Relaxed point defects in CdSe2 (Pnnm)

Each is one defect in a periodic cell, named by the atoms that it adds and removes. Nearby atoms may have rearranged, and its site needn't be the most stable one. Unless it was free, the lattice is the bulk crystal's, which may come from another functional.

One interstitial Cd atom (Cd17Se32, charge +2), relaxed in r2SCAN+rVV10:
49
Lattice="0 6.6646 -8.4312 0 -6.6646 -8.4312 -10.7096 6.6646 0" pbc="T T T"
Se -1.773 0.679 -14.767
Cd -2.694 3.247 -14.706
Se -9.103 5.953 -14.738
Cd -0.052 0.017 -12.652
Se -6.332 4.071 -12.695
Se -9.799 9.308 -12.687
Se -1.008 -2.607 -12.617
Se -4.443 2.637 -12.595
Cd -5.317 6.647 -12.457
Se -7.29 0.742 -10.942
Se -3.554 -0.71 -10.75
Cd -8.162 3.539 -10.671
Cd -8.099 10.008 -10.573
Se -1.68 0.72 -10.539
Cd -2.617 3.336 -10.532
Se -9.022 6.08 -10.515
Se -7.078 7.422 -10.498
Se -3.661 5.927 -10.407
Cd -6.882 1.257 -8.495
Se -9.732 2.723 -8.455
Se -9.787 9.291 -8.467
Cd -0.075 -6.553 -8.434
Se -1.016 -2.65 -8.411
Se -6.369 -2.519 -8.436
Cd -4.592 -0.493 -8.388
Cd -0.028 -0.055 -8.401
Se -4.35 2.553 -8.437
Se -6.293 3.984 -8.437
Se -0.955 4.068 -8.406
Cd -5.354 6.805 -8.429
Se -4.438 9.417 -8.435
Se -3.667 5.933 -6.425
Se -7.079 7.427 -6.39
Se -1.682 0.731 -6.308
Cd -2.644 3.339 -6.298
Se -9.011 6.07 -6.286
Cd -8.115 10.012 -6.347
Cd -8.118 3.528 -6.243
Se -3.536 -0.719 -6.046
Se -7.24 0.723 -6.038
Cd -5.301 6.672 -4.388
Se -4.451 2.624 -4.263
Se -0.994 -2.632 -4.213
Cd -0.06 0.003 -4.187
Se -6.321 4.078 -4.182
Se -9.82 9.323 -4.242
Se -1.781 0.689 -2.113
Cd -2.699 3.26 -2.142
Se -9.107 5.938 -2.096

One interstitial Cd atom (Cd17Se32, charge -2), relaxed in r2SCAN+rVV10:
49
Lattice="0 6.6646 -8.4312 0 -6.6646 -8.4312 -10.7096 6.6646 0" pbc="T T T"
Se -1.763 0.587 -14.864
Se -8.943 5.967 -14.748
Cd -8.147 3.421 -14.501
Se -4.419 2.683 -12.767
Cd -10.69 6.634 -12.81
Se -9.716 9.327 -12.502
Se -9.758 2.678 -12.36
Se -6.385 3.998 -12.432
Cd -5.319 6.533 -12.386
Se -3.612 -0.699 -11.127
Se -7.254 0.767 -11.005
Se -1.685 0.652 -10.868
Cd -2.734 3.195 -10.58
Se -7.202 7.534 -10.629
Se -9.155 6.211 -10.507
Se -3.676 5.858 -10.285
Cd -7.964 10.119 -10.268
Cd -8.201 3.736 -10.211
Se -1.456 -2.24 -8.555
Cd 0 -6.512 -8.519
Cd -6.655 1.56 -8.519
Se -4.026 1.864 -8.531
Se -0.964 4.118 -8.519
Cd -5.655 6.81 -8.529
Se -4.484 9.247 -8.542
Cd -3.817 -0.769 -8.403
Cd -0.211 0.1 -8.367
Se -9.417 2.423 -8.255
Se -9.811 9.345 -8.275
Se -6.16 -2.42 -8.227
Se -6.397 4.324 -8.217
Se -3.722 5.882 -6.609
Cd -2.514 -3.485 -6.46
Cd -2.886 3.272 -6.526
Se -7.236 7.544 -6.422
Se -9.087 6.087 -6.277
Se -1.674 0.794 -6.052
Cd -8.062 3.491 -6.148
Se -6.986 0.606 -6.048
Se -3.374 -0.8 -5.7
Cd -5.386 6.726 -4.583
Se -0.977 4.002 -4.361
Se -0.969 -2.68 -4.289
Se -4.486 2.579 -4.313
Cd -10.69 6.648 -4.122
Se -6.287 4.096 -4.043
Cd -2.667 3.324 -2.289
Se -1.823 0.681 -2.119
Se -9.006 5.923 -2.115

One interstitial Se atom (Cd16Se33, charge +2), relaxed in r2SCAN+rVV10:
49
Lattice="0 6.6646 -8.4312 0 -6.6646 -8.4312 -10.7096 6.6646 0" pbc="T T T"
Se -1.787 0.756 -14.879
Se -9.415 5.595 -14.894
Se -7.883 6.9 -13.691
Se -6.217 4.111 -12.81
Se -9.779 9.199 -12.788
Cd -0.292 -0.066 -12.724
Cd -5.29 0.08 -12.705
Se -4.35 2.659 -12.678
Se -1.026 -2.72 -12.556
Se -7.054 0.722 -10.656
Cd -7.938 3.363 -10.702
Se -3.584 -0.702 -10.635
Cd -2.551 3.366 -10.618
Se -8.935 5.965 -10.584
Se -1.705 0.714 -10.543
Se -7.05 7.386 -10.538
Se -3.519 5.962 -10.374
Se -6.148 4.08 -8.678
Cd -5.232 -0.081 -8.596
Se -4.276 2.676 -8.566
Se -9.771 9.26 -8.574
Se -6.317 -2.6 -8.529
Se -0.913 -2.629 -8.462
Cd -0.013 -0.047 -8.502
Cd -10.605 0.214 -8.536
Se -9.626 2.761 -8.408
Se -0.884 4.077 -8.449
Cd -5.346 6.743 -8.423
Se -4.398 9.364 -8.41
Se -6.773 1.381 -6.9
Se -1.707 0.703 -6.37
Cd -2.616 3.343 -6.369
Se -3.637 5.952 -6.35
Se -9.017 6.139 -6.352
Se -7.031 7.407 -6.358
Cd -7.992 9.933 -6.442
Cd -2.644 -3.249 -6.315
Se -3.647 -0.655 -6.339
Cd -8.038 3.693 -6.252
Se -0.905 -2.609 -4.255
Se -4.396 2.653 -4.271
Cd -0.01 0.029 -4.211
Se -6.258 4.106 -4.166
Se -9.775 9.305 -4.21
Cd -5.036 -0.038 -4.059
Cd -8.093 3.295 -2.234
Se -8.928 5.96 -2.158
Se -1.666 0.738 -2.133
Cd -2.756 3.28 -2.09

One interstitial Se atom (Cd16Se33, charge -2), relaxed in r2SCAN+rVV10:
49
Lattice="0 6.6646 -8.4312 0 -6.6646 -8.4312 -10.7096 6.6646 0" pbc="T T T"
Se -1.751 0.722 -14.861
Cd -2.812 3.264 -14.792
Cd -7.836 3.416 -14.841
Se -9.116 5.855 -14.553
Cd -0.132 0.14 -12.713
Se -4.42 2.623 -12.578
Se -6.351 4.016 -12.586
Se -1.046 -2.614 -12.541
Cd -5.311 6.62 -12.542
Se -7.378 0.697 -11.001
Se -3.652 -0.722 -10.636
Se -1.677 0.623 -10.578
Se -9.087 6.168 -10.637
Cd -2.511 3.311 -10.526
Cd -8.254 3.526 -10.501
Se -3.633 5.932 -10.494
Se -7.078 7.419 -10.535
Cd -4.579 0.443 -8.461
Se -7.165 0.67 -8.469
Se -9.918 2.584 -8.457
Se -6.678 4.094 -8.468
Se -1.077 -2.587 -8.415
Se -6.14 -2.372 -8.439
Cd -10.559 -0.08 -8.428
Se -3.951 2.911 -8.39
Se -0.726 4.009 -8.402
Cd -5.518 6.446 -8.428
Cd -10.632 6.652 -8.421
Se -4.531 9.153 -8.408
Se -9.543 9.269 -8.448
Cd -8.2 3.517 -6.416
Se -3.612 5.922 -6.371
Se -3.664 -0.709 -6.256
Se -1.671 0.612 -6.292
Cd -2.479 3.303 -6.269
Se -7.079 7.426 -6.341
Se -9.074 6.16 -6.206
Se -7.349 0.718 -5.888
Cd -5.302 6.63 -4.352
Se -1.053 -2.637 -4.266
Se -4.41 2.621 -4.252
Se -9.772 2.726 -4.275
Se -6.332 4.021 -4.287
Se -9.798 9.381 -4.207
Cd -0.174 0.099 -4.14
Se -9.139 5.83 -2.309
Cd -7.84 3.403 -2.056
Se -1.766 0.715 -1.999
Cd -2.827 3.253 -2.016

Cd in place of one Se atom (Cd17Se31, charge +2), relaxed in r2SCAN+rVV10:
48
Lattice="0 6.6646 -8.4312 0 -6.6646 -8.4312 -10.7096 6.6646 0" pbc="T T T"
Se -4.415 2.707 -16.801
Se -1.717 0.647 -14.998
Se -9.059 6.292 -14.99
Se -6.217 4.072 -12.917
Cd -0.073 0.026 -12.791
Cd -5.097 0.035 -12.74
Se -4.34 2.641 -12.726
Se -0.987 -2.594 -12.591
Cd -5.333 6.696 -12.487
Cd -7.901 3.547 -10.93
Se -1.737 0.671 -10.601
Cd -2.723 3.281 -10.57
Se -9.018 5.983 -10.641
Se -3.687 -0.674 -10.48
Se -7.123 7.397 -10.488
Cd -8.096 10.02 -10.539
Se -3.691 5.925 -10.447
Cd -2.572 -3.268 -10.338
Se -7.639 1.063 -9.86
Cd -0.43 6.21 -8.793
Se -6.318 -2.529 -8.474
Cd -0.039 -0.177 -8.522
Se -6.421 4.018 -8.471
Se -9.765 9.189 -8.528
Se -0.604 -2.883 -8.369
Se -4.454 2.679 -8.407
Se -1.077 3.734 -8.353
Cd -5.457 6.755 -8.368
Cd -5.231 0.033 -8.244
Cd -9.47 1.984 -8.128
Se -1.712 0.698 -6.458
Cd -8.096 10.028 -6.503
Cd -2.51 -3.263 -6.394
Se -8.932 5.94 -6.411
Se -3.615 5.906 -6.431
Se -3.59 -0.704 -6.168
Se -7.004 0.799 -6.167
Cd -2.79 3.261 -6.151
Se -7.077 7.4 -6.189
Cd -7.681 3.525 -6.063
Cd -10.706 6.694 -4.411
Se -9.769 9.38 -4.376
Se -9.725 2.642 -4.323
Se -0.92 -2.625 -4.186
Se -4.395 2.661 -4.035
Se -6.212 4.179 -3.971
Se -1.836 0.71 -2.316
Se -9.086 6.012 -2.227

Se in place of one Cd atom (Cd15Se33, charge -2), loosely relaxed in r2SCAN+rVV10:
48
Lattice="0 6.6646 -8.4312 0 -6.6646 -8.4312 -10.7096 6.6646 0" pbc="T T T"
Se -8.998 6.183 -15.046
Cd -8.076 3.639 -14.636
Se -2.063 0.882 -14.184
Se -4.357 2.576 -12.979
Cd -10.521 6.6 -12.782
Se -0.919 -2.614 -12.645
Se -6.33 3.966 -12.563
Cd -5.352 6.508 -12.591
Se -9.722 9.31 -12.593
Cd -2.755 3.178 -10.864
Se -6.934 0.665 -10.735
Se -3.577 -0.563 -10.592
Se -8.91 5.906 -10.554
Se -7.099 7.439 -10.606
Cd -2.714 -3.094 -10.504
Se -1.565 0.69 -10.501
Se -3.614 5.89 -10.545
Cd -8.025 3.157 -10.434
Se -0.841 -2.611 -8.512
Cd -5.417 0.126 -8.515
Se -4.292 2.713 -8.486
Se -1.03 3.538 -8.483
Se -0.557 5.784 -8.493
Cd -5.405 6.68 -8.512
Se -4.417 9.318 -8.516
Se -6.287 -2.562 -8.385
Se -9.811 2.455 -8.402
Se -6.258 4.037 -8.426
Cd -10.553 6.612 -8.373
Se -9.562 9.195 -8.331
Cd -2.648 -3.161 -6.563
Se -3.591 -0.616 -6.378
Cd -8.059 3.252 -6.384
Se -3.628 5.902 -6.404
Se -7.117 7.437 -6.433
Se -1.605 0.674 -6.322
Se -6.902 0.734 -6.235
Se -8.935 5.934 -6.184
Cd -2.772 3.209 -6.123
Cd -5.4 6.588 -4.394
Se -0.92 -2.625 -4.332
Se -6.386 4.018 -4.233
Se -9.735 9.288 -4.207
Se -4.438 2.613 -4.039
Cd -10.593 6.592 -3.952
Se -2.032 0.916 -2.579
Cd -8.122 3.605 -2.064
Se -9.167 6.129 -1.646

Se in place of one Cd atom (Cd15Se33, charge +1, atomic moments summing to 0.7 μB), relaxed in r2SCAN+rVV10:
48
Lattice="0 6.6646 -8.4312 0 -6.6646 -8.4312 -10.7096 6.6646 0" pbc="T T T"
Se -1.652 0.666 -14.808
Se -8.865 5.89 -14.54
Se -0.955 -2.633 -12.652
Se -4.386 2.592 -12.669
Se -6.294 4 -12.68
Cd -10.669 6.648 -12.591
Se -9.752 9.298 -12.646
Cd -2.73 -3.261 -10.553
Se -1.727 0.723 -10.572
Cd -8 3.305 -10.572
Cd -2.705 3.335 -10.563
Se -7.096 7.341 -10.567
Se -3.658 -0.65 -10.528
Se -7.123 0.661 -10.54
Se -8.99 5.923 -10.466
Se -3.658 5.95 -10.543
Cd -8.03 9.968 -10.532
Se -0.962 -2.664 -8.451
Cd -5.354 6.673 -8.46
Se -6.315 -2.645 -8.431
Cd -5.358 -0.016 -8.413
Cd -0.001 -0.004 -8.433
Se -9.806 2.528 -8.428
Se -4.393 2.636 -8.432
Se -6.318 4.022 -8.438
Se -0.903 4.13 -8.441
Se -9.749 9.321 -8.42
Se -4.396 9.301 -8.439
Se -10.708 13.326 -8.431
Se -1.721 0.734 -6.399
Cd -2.68 -3.31 -6.338
Se -3.616 -0.685 -6.305
Se -7.057 0.706 -6.332
Cd -8.008 3.323 -6.307
Cd -2.71 3.353 -6.299
Se -8.986 5.934 -6.293
Se -3.587 5.997 -6.332
Se -7.053 7.306 -6.344
Cd -7.981 9.915 -6.318
Cd -0.044 0.01 -4.272
Se -0.96 -2.641 -4.223
Cd -5.357 -0.003 -4.222
Se -4.417 2.657 -4.192
Se -6.325 4.064 -4.202
Cd -5.355 6.661 -4.22
Se -9.756 9.289 -4.217
Se -1.846 0.763 -2.322
Se -9.058 5.992 -2.058

Se in place of one Cd atom (Cd31Se65, charge +2), relaxed in r2SCAN+rVV10:
96
Lattice="10.7096 0 8.4312 -10.7096 0 8.4312 0 -13.3291 8.4312" pbc="T T T"
Se 0.002 -0.002 0.004
Se 1.688 -0.677 2.051
Cd 0 -6.665 4.216
Se 0.972 -4.008 4.199
Se -0.952 -2.627 4.207
Cd 5.354 0 4.215
Se 1.712 -7.356 6.33
Se -1.702 -5.977 6.328
Cd 2.687 -3.351 6.331
Cd -2.666 -3.349 6.332
Se -3.643 -0.708 6.307
Se 1.745 -0.707 6.312
Se 7.116 -0.695 6.361
Se 0.904 -10.753 8.437
Se -0.951 -9.319 8.432
Cd -5.354 -6.666 8.431
Cd 5.354 -6.665 8.432
Cd 0.007 -6.633 8.434
Se -4.403 -4.028 8.431
Se 0.97 -4.01 8.436
Se 6.367 -4.012 8.43
Se -6.319 -2.641 8.429
Se -0.95 -2.623 8.426
Se 4.435 -2.635 8.429
Cd -5.319 -0.019 8.429
Cd 0.001 -0.002 8.434
Se -1.691 -12.651 10.486
Cd -2.718 -9.948 10.543
Se 1.713 -7.362 10.533
Se 7.067 -7.355 10.529
Se -3.64 -7.336 10.549
Se -7.069 -5.993 10.548
Se -1.702 -5.973 10.54
Se 3.642 -5.98 10.534
Cd -7.993 -3.381 10.542
Cd 2.692 -3.353 10.535
Cd -2.667 -3.343 10.524
Se 7.116 -0.697 10.501
Cd 2.7 -9.97 10.595
Cd 8.017 -3.364 10.585
Se -3.645 -0.706 10.555
Se 1.745 -0.708 10.55
Se 0.953 -10.703 12.647
Se 6.31 -10.705 12.643
Se -6.308 -9.298 12.619
Se -0.971 -9.324 12.628
Cd 0 -6.665 12.647
Cd 5.358 -6.667 12.638
Se -4.408 -4.029 12.614
Se -0.955 -2.627 12.647
Se 4.403 -2.628 12.64
Cd -0.003 0 12.59
Cd 5.353 0 12.645
Cd -0.005 -13.327 12.711
Se -4.404 -10.702 12.655
Se 4.406 -9.302 12.679
Cd -5.358 -6.664 12.656
Se 0.97 -4.006 12.667
Se 6.307 -4.032 12.675
Se -6.311 -2.625 12.651
Se 3.643 -12.625 14.737
Cd -8.018 -9.966 14.71
Se 7.07 -7.34 14.745
Se 3.64 -5.995 14.745
Cd -2.702 -3.36 14.698
Se -7.117 -12.635 14.791
Se -1.748 -12.622 14.751
Cd -2.695 -9.975 14.76
Cd 2.666 -9.988 14.77
Cd 7.995 -9.954 14.752
Se 1.702 -7.358 14.754
Se -3.644 -7.349 14.76
Se -7.068 -5.975 14.765
Se -1.714 -5.968 14.762
Cd 2.718 -3.382 14.751
Se 1.69 -0.681 14.812
Cd 5.318 -13.312 16.861
Se -4.436 -10.694 16.865
Se 0.949 -10.708 16.868
Se 6.318 -10.691 16.865
Se -6.367 -9.317 16.864
Se -0.972 -9.321 16.859
Se 4.402 -9.303 16.864
Cd -0.007 -6.699 16.86
Se 0.951 -4.012 16.863
Se -0.903 -2.576 16.859
Se -7.118 -12.637 18.929
Se -1.747 -12.624 18.983
Se 3.642 -12.624 18.984
Cd -2.689 -9.979 18.964
Cd 2.665 -9.983 18.962
Se 1.702 -7.355 18.966
Se -1.713 -5.975 18.964
Se 0.95 -10.703 21.088
Se -0.973 -9.322 21.095
Se -1.69 -12.654 23.248

One Cd vacancy (Cd31Se64, charge -2), relaxed in r2SCAN+rVV10:
95
Lattice="10.7096 0 8.4312 -10.7096 0 8.4312 0 -13.3291 8.4312" pbc="T T T"
Se 1.676 -0.649 1.906
Cd 0.006 -0.008 4.009
Se 0.956 -4.031 4.22
Se -0.962 -2.645 4.219
Cd -5.352 -0.007 4.217
Se 1.728 -7.375 6.325
Se -1.73 -5.982 6.328
Cd -2.706 -3.335 6.3
Cd 2.678 -3.301 6.313
Se -3.634 -0.688 6.342
Se 1.69 -0.673 6.273
Se 7.084 -0.677 6.287
Se 0.831 -10.867 8.433
Se -0.922 -9.273 8.439
Cd -5.348 -6.672 8.439
Cd 0.016 -6.658 8.434
Se -4.394 -4.029 8.434
Se 0.96 -4.018 8.435
Se 6.31 -4.037 8.435
Se -0.975 -2.651 8.435
Se -6.309 -2.635 8.433
Se 4.393 -2.647 8.433
Cd 0.001 -0.004 8.438
Cd 5.42 -0.038 8.431
Se -1.664 -12.697 10.333
Cd 2.576 -10.073 10.424
Cd 8.137 -3.268 10.427
Cd -2.596 -10.135 10.535
Se -3.616 -7.421 10.535
Se 1.726 -7.374 10.543
Se -1.731 -5.982 10.544
Se -7.085 -5.924 10.537
Cd -8.099 -3.216 10.531
Se -3.633 -0.689 10.522
Se 7.078 -7.371 10.551
Se 3.636 -5.969 10.552
Cd -2.71 -3.339 10.57
Cd 2.673 -3.299 10.554
Se 1.69 -0.672 10.603
Se 7.082 -0.679 10.577
Se 4.378 -9.315 12.581
Cd -5.346 -6.672 12.614
Se 6.337 -4.025 12.587
Se -6.303 -2.651 12.648
Se -0.962 -2.643 12.649
Cd -5.349 -0.004 12.646
Se -4.396 -10.691 12.651
Se 0.97 -10.698 12.65
Se 6.311 -10.686 12.658
Se -6.328 -9.317 12.713
Se -0.948 -9.313 12.65
Cd -10.704 -6.67 12.65
Cd 0.004 -6.671 12.65
Cd 5.356 -6.669 12.685
Se -4.371 -4.024 12.72
Se 0.955 -4.031 12.651
Se 4.405 -2.653 12.651
Cd 0.004 -0.005 12.868
Se -7.077 -12.663 14.72
Se -1.684 -12.667 14.701
Cd -2.667 -10.04 14.75
Cd 2.718 -10.002 14.73
Se -3.629 -7.373 14.748
Se -7.071 -5.971 14.748
Se 3.641 -12.651 14.773
Cd 8.107 -10.12 14.774
Se 1.738 -7.361 14.756
Se 7.091 -7.418 14.766
Se -1.719 -5.967 14.757
Se 3.626 -5.924 14.769
Cd 2.608 -3.215 14.77
Cd -8.13 -10.072 14.872
Cd -2.568 -3.265 14.876
Se 1.672 -0.648 14.973
Cd -5.412 -13.301 16.863
Se -4.387 -10.692 16.868
Se 0.984 -10.689 16.865
Se 6.319 -10.705 16.872
Se -6.303 -9.302 16.864
Se -0.952 -9.324 16.868
Se 4.403 -9.312 16.866
Cd -5.351 -6.669 16.865
Cd -0.009 -6.685 16.866
Se 0.928 -4.069 16.867
Se -0.823 -2.473 16.866
Se -7.074 -12.66 19.008
Se -1.684 -12.666 19.033
Se 3.642 -12.653 18.955
Cd -2.672 -10.04 18.99
Cd 2.715 -10.008 19.001
Se 1.739 -7.361 18.974
Se -1.72 -5.967 18.976
Se 0.969 -10.695 21.082
Se -0.948 -9.308 21.084
Se -1.668 -12.688 23.398
